Relaxed structures from a DFT study of these cases:
- an O vacancy with added N near the interface of amorphous Al2O3 on amorphous InGaZnO4
- an O vacancy near the interface of amorphous Al2O3 on amorphous InGaZnO4

They can include metastable forms and reference structures, such as a clean host or a free molecule. Learned potentials proposed many of the starting structures, and made any amorphous part.

A periodic cell (Al52Ga20In20NO157Zn20, charge +3), relaxed in r2SCAN:
270
Lattice="11 0 0 0 11 0 0 0 25.6374" pbc="T T T"
O 5.494 7.066 0.331
O 7.489 9.374 0.257
O 0.181 9.882 0.288
Ga 8.269 3.686 0.402
In 2.483 3.922 0.61
Zn 3.489 0.529 0.742
Zn 6.973 0.171 0.843
Ga 5.61 5.295 1.09
O 8.849 5.326 1.076
In 10.867 6.092 1.121
In 3.493 7.524 1.057
O 1.32 7.653 1.066
In 9.33 9.025 1.099
O 5.936 3.285 1.278
O 3.761 5.383 1.349
O 3.083 2.185 1.712
O 9.084 2.631 1.685
O 3.268 9.808 1.65
O 0.378 0.903 1.799
Zn 10.988 2.825 1.775
Zn 1.398 9.592 1.871
O 0.876 4.48 2.173
O 5.772 0.291 2.425
O 8.689 10.6 2.431
O 9.614 7.485 2.541
Ga 5.756 2.121 2.644
O 6.337 5.626 2.842
Zn 8.391 5.799 2.968
O 4.305 7.703 3.043
Ga 10.281 0.251 3.114
Ga 2.813 2.016 3.515
O 0.323 9.683 3.505
In 4.218 9.877 3.539
Zn 8.834 2.862 3.589
O 1.055 6.713 3.697
O 7.124 2.106 3.88
O 4.559 2.71 3.941
Zn 4.968 4.721 3.999
Ga 1.3 4.878 3.991
Ga 10.701 7.924 3.99
O 9.342 4.573 4.248
In 7.323 10.928 4.199
O 2.875 0.369 4.262
O 1.511 3 4.297
Zn 2.887 7.099 4.25
In 6.016 7.345 4.325
O 10.048 1.434 4.497
O 5.97 9.397 4.524
O 3.174 5.167 4.584
O 7.91 6.903 5.021
Zn 1.538 10.144 5.043
O 2.928 8.812 5.112
Ga 5.708 2.453 5.542
O 6.167 4.271 5.548
O 8.753 10.058 5.474
Zn 0.135 2.936 5.693
O 10.634 8.11 5.783
O 0.84 4.92 5.927
O 6.554 0.911 5.983
In 8.316 5.007 5.98
O 5.005 6.813 6.125
In 9.75 0.542 6.5
In 2.784 4.124 6.463
O 4.133 2.396 6.621
In 8.655 8.249 6.614
O 0.802 10.757 6.733
Zn 0.285 6.548 6.776
In 3.85 8.305 6.938
O 9.715 2.643 7.025
Zn 2.746 0.942 7.069
O 1.507 2.547 7.181
Zn 5.673 5.398 7.346
O 4.12 10.397 7.319
O 9.396 6.306 7.412
O 1.734 7.706 7.614
In 6.329 10.823 7.694
O 7.427 4.434 7.793
O 7.012 8.814 7.795
Ga 0.794 9.314 7.907
O 8.416 0.415 8.148
O 4.022 4.554 8.107
In 8.081 2.55 8.52
Ga 4.399 2.705 8.576
O 10.088 9.057 8.611
O 6.069 1.886 8.657
In 0.236 3.064 8.796
Zn 8.521 5.518 9.039
O 3.309 1.17 9.105
O 4.175 8.324 9.059
O 5.941 6.124 9.23
Ga 3.85 10.229 9.235
O 1.929 9.772 9.361
O 10.921 1.139 9.539
O 9.428 3.819 9.645
Zn 2.247 7.643 9.584
In 6.308 8.16 9.657
O 5.675 10.392 9.826
O 1.7 3.915 9.994
In 9.345 10.926 9.993
Zn 1.623 0.545 10.091
Ga 9.974 7.915 10.126
Ga 4.645 5.274 10.216
O 8.311 7.073 10.225
O 0.486 6.945 10.336
O 4.534 3.41 10.393
Zn 6.109 1.284 10.556
O 8.062 1.512 10.588
O 3.186 6.403 10.736
Ga 2.875 3.012 11.183
O 9.754 9.373 11.3
In 1.212 5.372 11.555
O 2.192 1.404 11.677
In 9.219 2.834 11.709
O 3.435 9.347 11.781
O 5.437 5.892 11.938
Zn 7.541 6.281 11.947
Ga 4.251 7.497 11.932
O 5.943 8.443 11.933
O 5.219 1.225 12.227
O 10.983 3.71 12.215
Zn 5.049 10.321 12.341
O 8.171 4.551 12.377
O 2.849 4.262 12.526
O 10.159 1.09 12.757
Ga 0.982 1.249 13.034
Ga 9.844 8.945 13.099
O 8.358 7.728 13.227
Ga 2.348 9.129 13.286
Zn 4.392 4.914 13.384
O 0.608 8.3 13.372
O 3.312 7.348 13.48
Ga 5.952 2.06 13.645
O 0.623 5.646 13.596
O 7.81 2.194 13.734
Ga 6.748 8.444 13.732
O 1.61 10.757 13.889
O 5.915 3.874 13.969
Al 0.141 4.017 14.009
Al 7.812 4.055 14.035
O 6.297 10.194 14.01
O 1.092 2.548 14.284
Al 0.726 7.014 14.608
O 9.545 9.956 14.586
In 9.338 1.083 14.762
O 9.521 3.791 14.774
O 7.53 5.556 15.044
O 3.199 9.24 15.078
O 5.8 7.609 15.202
O 5.364 1.478 15.342
O 4.182 5.713 15.33
Al 3.697 7.513 15.295
O 10.296 7.283 15.584
Al 2.037 10.457 15.622
Al 6.223 10.95 15.603
O 2.035 6.796 15.728
O 3.142 3.443 15.832
Al 5.879 5.703 15.805
Al 1.502 2.545 16.036
O 0.737 4.288 16.041
Al 8.741 6.522 15.963
Al 2.509 5.084 16.101
Al 9.898 9.011 16.063
O 7.854 0.313 16.192
O 2.342 1.026 16.271
O 8.245 8.25 16.314
O 0.558 9.676 16.332
Al 4.661 2.781 16.392
O 10.64 1.877 16.452
Al 9.949 3.605 16.583
O 5.829 4.107 16.74
O 5.584 9.786 16.748
Al 6.561 8.246 16.851
O 8.199 2.824 17.075
O 9.073 5.188 17.113
O 4.037 7.667 17.322
O 6.725 6.39 17.363
Al 7.423 4.347 17.465
Al 7.944 1.207 17.708
O 2.783 10.193 17.663
Al 4.246 9.339 17.801
O 4.351 1.975 17.92
O 2.571 5.238 17.894
O 1.617 2.593 18.042
Al 1.063 9.599 18.034
Al 2.693 1.087 18.108
O 10.425 3.547 18.435
Al 2.857 6.887 18.413
Al 10.924 1.782 18.532
O 10.21 9.115 18.454
O 1.469 7.975 18.601
O 6.795 8.578 18.637
O 6.541 0.669 18.673
O 9.34 0.814 18.708
Al 1.239 4.28 18.679
O 0.906 0.205 18.794
O 0.242 5.771 19.026
Al 9.554 5.034 19.12
Al 7.265 6.927 19.053
O 7.737 4.509 19.196
O 8.993 6.82 19.242
Al 10.733 7.488 19.166
Al 5.125 1.595 19.48
O 4.613 9.515 19.541
Al 9.447 10.288 19.603
Al 6.369 10.054 19.653
O 3.351 0.984 19.893
O 3.567 6.636 20.073
O 6.149 6.231 20.269
O 0.412 1.924 20.367
O 1.946 4.139 20.44
O 7.941 10.1 20.473
O 5.94 2.906 20.558
Al 6.699 4.547 20.599
Al 0.927 0.224 20.664
Al 3.773 10.502 20.806
O 5.566 0.401 20.915
O 9.818 4.757 20.887
O 10.979 7.724 20.914
O 2.083 9.817 20.853
O 10.396 10.403 21.049
Al 2.734 5.525 21.128
Al 4.951 7.386 21.162
Al 1.181 2.925 21.52
Al 10.808 6.081 21.624
O 6.167 8.613 21.601
Al 1.562 8.257 21.737
Al 6.637 1.662 21.83
O 1.55 6.337 22.08
O 3.503 8.193 22.081
Al 7.531 9.583 22.114
O 7.414 4.714 22.239
O 8.31 2.289 22.277
O 4.12 4.904 22.286
Al 9.165 4.053 22.411
O 0.944 0.525 22.484
O 2.642 2.459 22.576
N 5.014 5.937 22.604
O 0.083 3.609 22.692
Al 10.53 10.281 22.847
O 3.799 10.781 22.891
O 7.046 0.126 22.994
O 9.745 5.995 23.036
O 9.001 9.075 22.985
Al 4.078 3.249 23.135
O 5.505 2.192 23.178
Al 2.373 0.833 23.339
O 0.721 8.925 23.261
Al 6.668 5.564 23.59
Al 3.758 8.995 23.588
Al 5.441 0.112 23.793
Al 9.159 7.463 23.76
Al 8.671 1.682 23.93
O 7.402 7.121 24.051
O 9.986 0.513 24.213
O 9.257 3.505 24.342
O 5.353 9.324 24.253
Al 0.056 3.804 24.417
O 4.05 3.417 24.845
O 2.748 8.354 24.812
O 2.093 0.455 24.986
O 6.571 4.505 25.005
Al 0.927 8.431 25.022
Al 6.446 8.225 25.11
O 7.474 1.893 25.249
Al 5.729 2.66 25.188
O 0.957 5.09 25.171
O 10.158 7.653 25.212
O 5.173 0.861 25.372
O 0.602 2.514 25.452
Al 0.393 0.696 25.577

A periodic cell (Al52Ga20In20NO157Zn20, charge +3), relaxed in r2SCAN:
270
Lattice="11 0 0 0 11 0 0 0 25.6374" pbc="T T T"
O 5.475 7.005 0.052
O 0.23 9.928 0.244
Ga 8.378 3.684 0.313
O 7.514 9.387 0.342
In 2.538 3.901 0.493
Zn 6.951 0.213 0.742
Zn 3.535 0.511 0.686
Ga 5.624 5.064 1.111
O 8.978 5.289 1.084
In 10.935 6.108 1.146
In 3.421 7.483 1.126
O 1.314 7.727 1.141
In 9.404 9.048 1.099
O 5.785 3.139 1.21
O 3.809 5.376 1.305
O 9.113 2.615 1.633
O 3.317 9.788 1.614
O 3.073 2.179 1.654
Zn 0.016 2.863 1.691
O 0.419 0.936 1.758
Zn 1.436 9.727 1.847
O 0.945 4.465 2.171
O 5.805 0.237 2.382
O 8.77 10.594 2.459
Ga 5.768 2.055 2.63
O 9.639 7.497 2.554
O 6.372 5.566 2.785
Zn 8.452 5.785 2.946
O 4.371 7.673 3.011
Ga 10.345 0.29 3.102
Ga 2.824 2.012 3.454
Zn 8.849 2.851 3.531
O 0.377 9.713 3.503
In 4.276 9.87 3.494
O 1.103 6.714 3.696
O 7.155 2.068 3.838
O 4.58 2.68 3.919
Zn 5.008 4.689 4.002
Ga 1.348 4.869 3.972
Ga 10.759 7.947 3.97
O 2.901 0.347 4.166
O 9.353 4.539 4.244
In 7.377 10.898 4.167
Zn 2.935 7.093 4.263
In 6.046 7.321 4.333
O 1.605 3.002 4.356
O 10.093 1.455 4.499
O 6.014 9.372 4.498
O 3.221 5.17 4.569
O 7.925 6.861 5.019
Zn 1.604 10.157 5.032
O 2.989 8.811 5.091
Ga 5.688 2.409 5.535
O 8.773 10.055 5.498
O 6.177 4.223 5.55
Zn 0.125 2.95 5.672
O 10.651 8.1 5.769
O 6.551 0.874 5.949
O 0.854 4.914 5.898
In 8.332 4.965 5.98
O 5.026 6.798 6.127
In 2.782 4.069 6.417
In 9.77 0.55 6.501
O 4.116 2.344 6.614
In 8.673 8.231 6.608
O 0.835 10.747 6.721
Zn 0.298 6.534 6.75
In 3.863 8.289 6.94
O 9.695 2.655 7.019
Zn 2.705 0.925 7.107
O 1.48 2.543 7.196
O 4.115 10.38 7.323
Zn 5.666 5.373 7.353
O 9.413 6.281 7.405
O 1.744 7.691 7.603
In 6.333 10.8 7.672
O 7.422 4.436 7.798
O 7.017 8.788 7.788
Ga 0.797 9.297 7.893
O 8.414 0.411 8.139
O 4.006 4.521 8.075
In 8.063 2.54 8.522
O 6.055 1.869 8.649
Ga 4.386 2.689 8.57
O 10.092 9.036 8.597
In 0.213 3.054 8.805
Zn 8.531 5.508 9.038
O 3.299 1.153 9.119
O 4.168 8.302 9.066
O 5.916 6.105 9.24
Ga 3.846 10.208 9.235
O 1.923 9.752 9.358
O 10.921 1.107 9.506
Zn 2.233 7.614 9.579
O 9.404 3.799 9.663
In 6.301 8.146 9.656
O 5.678 10.367 9.804
O 1.647 3.897 10.043
In 9.335 10.917 9.987
Zn 1.613 0.517 10.105
Ga 9.969 7.905 10.121
Ga 4.63 5.264 10.241
O 8.302 7.062 10.222
O 0.473 6.924 10.347
O 4.505 3.401 10.388
Zn 6.09 1.239 10.548
O 8.039 1.49 10.585
O 3.167 6.388 10.748
Ga 2.858 2.998 11.193
O 9.746 9.363 11.293
In 1.182 5.358 11.594
O 2.154 1.399 11.688
In 9.151 2.813 11.742
O 3.402 9.35 11.794
Ga 4.224 7.499 11.939
O 5.912 8.436 11.95
O 5.417 5.879 11.955
Zn 7.521 6.296 11.963
O 5.209 1.204 12.227
O 10.883 3.737 12.281
O 8.132 4.559 12.399
Zn 5.012 10.305 12.393
O 2.832 4.246 12.541
O 10.123 1.073 12.75
Ga 0.943 1.235 13.044
Ga 9.804 8.934 13.097
O 8.314 7.738 13.215
Ga 2.305 9.112 13.294
Zn 4.372 4.912 13.399
O 0.561 8.281 13.389
O 3.281 7.343 13.482
O 0.61 5.63 13.63
Ga 5.939 2.031 13.654
O 7.798 2.197 13.73
Ga 6.71 8.432 13.774
O 1.549 10.739 13.895
O 5.886 3.849 13.967
O 6.259 10.186 14.049
Al 0.069 4.027 14.095
Al 7.763 4.074 14.066
O 1.023 2.538 14.29
Al 0.669 7.006 14.638
O 9.495 9.929 14.593
In 9.303 1.053 14.772
O 9.435 3.831 14.844
O 7.471 5.587 15.044
O 3.15 9.239 15.074
O 5.749 7.615 15.227
O 5.332 1.465 15.346
O 4.145 5.699 15.316
Al 3.672 7.516 15.305
O 10.23 7.243 15.606
Al 1.977 10.437 15.632
O 2 6.793 15.73
Al 6.186 10.935 15.653
O 3.084 3.411 15.815
Al 5.835 5.712 15.835
O 0.679 4.279 16.038
Al 8.671 6.494 16.035
Al 1.425 2.53 16.057
Al 2.468 5.062 16.066
Al 9.848 8.979 16.071
O 7.825 0.326 16.209
O 2.259 1.004 16.288
O 10.546 1.887 16.416
Al 4.608 2.768 16.39
O 8.201 8.241 16.36
O 0.499 9.663 16.35
Al 9.822 3.578 16.661
O 5.761 4.105 16.751
O 5.551 9.766 16.8
Al 6.529 8.226 16.933
O 8.09 2.828 17.238
O 8.947 5.161 17.206
O 3.979 7.67 17.29
O 6.647 6.391 17.385
Al 7.285 4.343 17.62
O 2.75 10.172 17.686
Al 7.911 1.169 17.761
O 2.526 5.218 17.842
Al 4.207 9.316 17.844
O 4.305 1.945 17.908
O 1.55 2.581 18.048
Al 2.65 1.061 18.12
Al 1.006 9.583 18.058
Al 2.753 6.879 18.329
O 10.342 3.518 18.487
O 10.194 9.093 18.517
O 1.389 7.952 18.571
O 6.497 0.574 18.655
O 9.345 0.823 18.732
Al 10.91 1.795 18.655
Al 1.197 4.298 18.659
O 6.749 8.511 18.72
O 0.887 0.195 18.833
O 0.154 5.737 18.958
Al 7.218 6.799 19.149
Al 9.468 5.043 19.205
O 7.467 4.751 19.342
O 8.962 6.837 19.326
Al 10.707 7.446 19.259
Al 5.117 1.552 19.454
O 4.563 9.371 19.643
Al 9.502 10.306 19.624
Al 6.398 9.998 19.77
O 3.344 0.92 19.878
O 3.49 6.738 19.941
O 0.471 1.914 20.447
O 1.956 4.222 20.356
O 5.985 6.42 20.394
O 5.934 2.86 20.477
O 8.011 10.195 20.483
Al 0.997 0.186 20.711
Al 4.86 7.793 20.731
Al 6.184 4.664 20.805
O 5.585 0.389 20.887
O 9.75 4.703 20.94
O 2.122 9.746 20.891
Al 3.783 10.531 20.93
O 0.097 7.486 21.002
Al 2.976 5.496 21.082
O 10.467 10.345 21.062
Al 1.328 2.989 21.481
O 6.203 8.82 21.476
Al 6.61 1.699 21.774
O 4.417 4.69 21.806
Al 0.045 5.76 21.793
Al 1.659 8.165 21.784
O 1.794 6.279 22.136
O 3.65 8.102 22.067
Al 7.616 9.649 22.105
O 8.253 2.369 22.225
Al 8.888 4.17 22.4
O 7.181 4.852 22.357
O 1.004 0.465 22.525
O 2.709 2.45 22.525
O 0.432 3.961 22.622
O 3.87 10.919 22.756
Al 10.609 10.252 22.857
O 7.09 0.163 23.009
Al 4.156 3.352 22.95
O 9.055 9.088 22.983
O 5.58 2.283 23.145
O 9.801 5.926 23.087
Al 2.465 0.836 23.315
O 0.737 8.842 23.274
Al 9.339 7.473 23.726
Al 4.097 8.124 23.725
Al 5.394 10.992 23.691
Al 8.632 1.634 23.828
Al 6.679 5.691 23.821
O 9.99 0.524 24.162
O 9.311 3.515 24.199
O 7.642 7.152 24.172
O 5.412 9.264 24.196
Al 0.098 3.92 24.321
N 5.087 6.601 24.264
O 4.107 3.493 24.713
O 2.788 8.209 24.836
O 2.131 0.523 24.974
Al 6.605 8.29 25.03
Al 0.987 8.438 25.034
Al 5.723 2.592 25.064
O 7.508 1.912 25.205
O 6.729 4.524 25.167
O 1.006 5.142 25.193
O 10.247 7.667 25.233
O 5.198 0.804 25.27
O 0.586 2.578 25.363
Al 0.418 0.749 25.503

A periodic cell (Al52Ga20In20NO157Zn20, net moment 1 μB), relaxed in r2SCAN:
270
Lattice="11 0 0 0 11 0 0 0 25.6374" pbc="T T T"
O 0.281 9.893 0.226
Ga 8.304 3.713 0.346
O 7.531 9.388 0.253
O 5.595 7.041 0.503
In 2.536 3.872 0.562
Zn 6.944 0.195 0.678
Zn 3.553 0.493 0.684
Ga 5.655 5.192 1.092
O 8.986 5.288 1.128
In 3.517 7.431 1.11
O 1.345 7.699 1.145
In 9.409 9.05 1.053
O 5.854 3.149 1.191
In 10.941 6.104 1.174
O 3.807 5.307 1.404
O 9.067 2.615 1.636
O 3.334 9.752 1.588
O 0.4 0.924 1.747
O 3.078 2.121 1.69
Zn 10.964 2.845 1.669
Zn 1.455 9.632 1.84
O 0.919 4.422 2.196
O 5.811 0.224 2.347
O 9.637 7.511 2.543
O 8.788 10.555 2.459
Ga 5.786 2.05 2.594
O 6.388 5.527 2.854
Zn 8.444 5.779 2.975
Ga 10.358 0.261 3.099
O 4.314 7.655 3.08
Ga 2.841 1.97 3.481
Zn 8.84 2.837 3.539
O 0.398 9.693 3.501
In 4.274 9.833 3.481
O 1.068 6.68 3.699
O 7.158 2.025 3.831
O 4.596 2.638 3.912
Zn 4.989 4.651 3.975
Ga 1.34 4.837 3.982
Ga 10.743 7.939 3.969
In 7.379 10.872 4.15
O 2.914 0.304 4.187
O 9.349 4.513 4.274
Zn 2.892 7.072 4.289
In 6.034 7.28 4.315
O 1.628 2.969 4.385
O 10.098 1.428 4.496
O 6.025 9.344 4.467
O 3.207 5.146 4.574
O 7.93 6.859 5.016
Zn 1.599 10.133 5.047
O 2.966 8.786 5.13
Ga 5.707 2.386 5.524
O 6.178 4.192 5.531
O 8.771 10.036 5.5
Zn 0.109 2.929 5.671
O 10.655 8.086 5.767
O 0.843 4.884 5.902
O 6.576 0.853 5.954
In 8.28 4.955 5.983
O 5.042 6.791 6.134
In 2.78 4.019 6.394
In 9.764 0.523 6.515
O 4.127 2.302 6.597
In 8.674 8.212 6.615
Zn 0.287 6.51 6.749
O 0.824 10.723 6.729
O 9.694 2.617 7.023
In 3.876 8.271 6.951
Zn 2.723 0.903 7.106
O 1.476 2.502 7.187
O 4.126 10.372 7.322
Zn 5.639 5.368 7.383
O 9.403 6.271 7.401
O 1.74 7.661 7.613
In 6.341 10.798 7.687
O 7.411 4.419 7.811
O 7.02 8.783 7.795
Ga 0.802 9.272 7.899
O 3.984 4.491 8.034
O 8.421 0.396 8.17
In 8.068 2.541 8.522
O 6.057 1.866 8.644
Ga 4.391 2.697 8.56
O 10.096 9.012 8.588
In 0.235 3.039 8.807
Zn 8.522 5.503 9.041
O 3.314 1.15 9.122
O 4.183 8.307 9.063
Ga 3.857 10.2 9.235
O 5.914 6.097 9.27
O 1.932 9.744 9.351
O 10.934 1.092 9.504
O 9.43 3.799 9.646
Zn 2.237 7.583 9.581
In 6.297 8.131 9.661
O 5.685 10.379 9.816
O 1.687 3.89 10.005
In 9.335 10.949 10.037
Zn 1.629 0.506 10.107
Ga 9.973 7.892 10.114
O 8.302 7.064 10.223
Ga 4.681 5.275 10.341
O 4.532 3.408 10.383
O 0.47 6.91 10.366
Zn 6.084 1.268 10.554
O 8.036 1.527 10.592
O 3.188 6.399 10.766
Ga 2.874 2.999 11.192
O 9.753 9.359 11.283
In 1.201 5.322 11.594
O 2.167 1.392 11.686
In 9.177 2.864 11.728
O 3.389 9.373 11.8
O 5.426 5.931 12.012
Zn 7.515 6.292 11.971
Ga 4.219 7.511 11.963
O 5.896 8.484 11.957
O 5.203 1.225 12.236
O 10.948 3.688 12.256
O 8.107 4.548 12.383
Zn 5.008 10.328 12.382
O 2.838 4.23 12.53
O 10.106 1.061 12.715
Ga 0.923 1.274 13.02
Ga 9.8 8.942 13.086
O 8.305 7.757 13.207
Ga 2.29 9.14 13.3
Zn 4.349 4.895 13.428
O 0.55 8.291 13.396
O 3.254 7.379 13.495
O 0.605 5.626 13.633
Ga 5.93 2.042 13.675
O 7.787 2.194 13.744
Ga 6.697 8.454 13.761
O 1.52 10.764 13.892
O 5.872 3.846 14.007
Al 0.066 4.011 14.049
Al 7.746 4.077 14.045
O 6.265 10.211 14.054
O 0.989 2.521 14.318
Al 0.66 7.003 14.633
O 9.487 9.952 14.568
In 9.315 1.082 14.762
O 9.434 3.829 14.823
O 7.465 5.603 15.021
O 3.12 9.264 15.085
O 5.739 7.634 15.209
O 4.13 5.722 15.326
Al 3.654 7.54 15.309
O 5.33 1.468 15.37
O 10.213 7.263 15.589
Al 1.949 10.465 15.631
O 1.983 6.806 15.74
Al 6.201 10.951 15.661
O 3.08 3.421 15.817
Al 5.829 5.722 15.817
Al 8.65 6.514 16.027
Al 9.832 9.003 16.037
Al 1.408 2.537 16.065
O 0.672 4.286 16.058
Al 2.458 5.069 16.064
O 7.845 0.324 16.218
O 2.256 1.02 16.299
O 8.193 8.27 16.343
O 10.531 1.89 16.434
Al 4.604 2.781 16.402
O 0.464 9.703 16.363
Al 9.821 3.587 16.645
O 5.748 4.128 16.763
O 5.536 9.78 16.784
Al 6.518 8.25 16.922
O 8.078 2.826 17.223
O 8.931 5.166 17.173
O 3.967 7.702 17.267
O 6.65 6.425 17.353
Al 7.286 4.341 17.604
O 2.734 10.195 17.699
Al 7.918 1.171 17.772
O 2.525 5.234 17.836
Al 4.197 9.344 17.842
O 4.306 1.959 17.924
O 1.539 2.606 18.045
Al 2.639 1.086 18.138
Al 0.982 9.623 18.076
Al 2.723 6.911 18.283
O 10.324 3.539 18.477
O 1.369 7.983 18.534
O 6.499 0.562 18.642
Al 1.152 4.335 18.621
O 10.196 9.141 18.578
Al 10.903 1.827 18.676
O 6.747 8.538 18.703
O 0.883 0.236 18.844
O 9.339 0.856 18.77
O 0.121 5.785 18.857
Al 7.212 6.824 19.131
Al 9.462 5.083 19.179
O 7.471 4.776 19.306
O 8.95 6.869 19.305
Al 10.701 7.475 19.26
Al 5.139 1.562 19.469
O 4.554 9.392 19.63
Al 9.506 10.35 19.682
Al 6.395 10.009 19.788
O 3.316 0.949 19.897
O 3.457 6.792 19.889
O 1.857 4.274 20.327
O 5.973 6.436 20.347
O 6.021 2.829 20.448
O 0.483 1.958 20.456
O 8.009 10.206 20.518
Al 1.03 0.241 20.731
Al 4.844 7.801 20.705
Al 6.177 4.651 20.754
O 5.559 0.4 20.873
O 9.777 4.737 20.903
O 2.115 9.77 20.879
Al 3.781 10.553 20.94
Al 2.949 5.511 20.984
O 0.119 7.506 20.991
O 10.486 10.421 21.107
O 6.19 8.824 21.444
Al 1.337 3.036 21.505
O 4.4 4.629 21.512
Al 0.046 5.804 21.784
Al 1.682 8.18 21.772
Al 6.544 1.722 21.874
O 3.637 8.116 22.04
O 1.816 6.259 22.13
Al 7.59 9.642 22.134
O 8.27 2.317 22.273
O 7.244 4.839 22.264
Al 8.931 4.167 22.365
O 1.081 0.55 22.536
O 2.747 2.65 22.587
O 0.344 3.946 22.632
O 3.872 10.969 22.754
Al 10.657 10.278 22.881
O 6.917 0.081 23.027
O 9.051 9.085 22.995
Al 4.189 3.72 23.079
O 9.784 5.948 23.07
O 5.622 2.583 23.165
Al 2.542 1 23.329
O 0.787 8.876 23.276
N 4.778 5.878 23.62
Al 6.614 5.617 23.721
Al 9.241 7.456 23.741
Al 4.082 7.644 23.657
Al 5.308 10.67 23.743
Al 8.72 1.722 23.894
O 7.523 7.109 24.142
O 10.028 0.533 24.182
O 9.31 3.525 24.244
O 5.306 8.94 24.201
Al 0.099 3.916 24.347
O 4.029 3.344 24.833
O 2.785 7.917 24.779
O 2.168 0.549 24.965
Al 5.695 2.54 25.035
Al 1.021 8.362 25.008
O 5.199 0.699 25.207
O 7.504 1.876 25.199
O 6.748 4.559 25.161
O 0.997 5.128 25.228
O 10.233 7.646 25.214
Al 6.535 8.148 25.197
O 0.585 2.564 25.375
Al 0.465 0.727 25.506
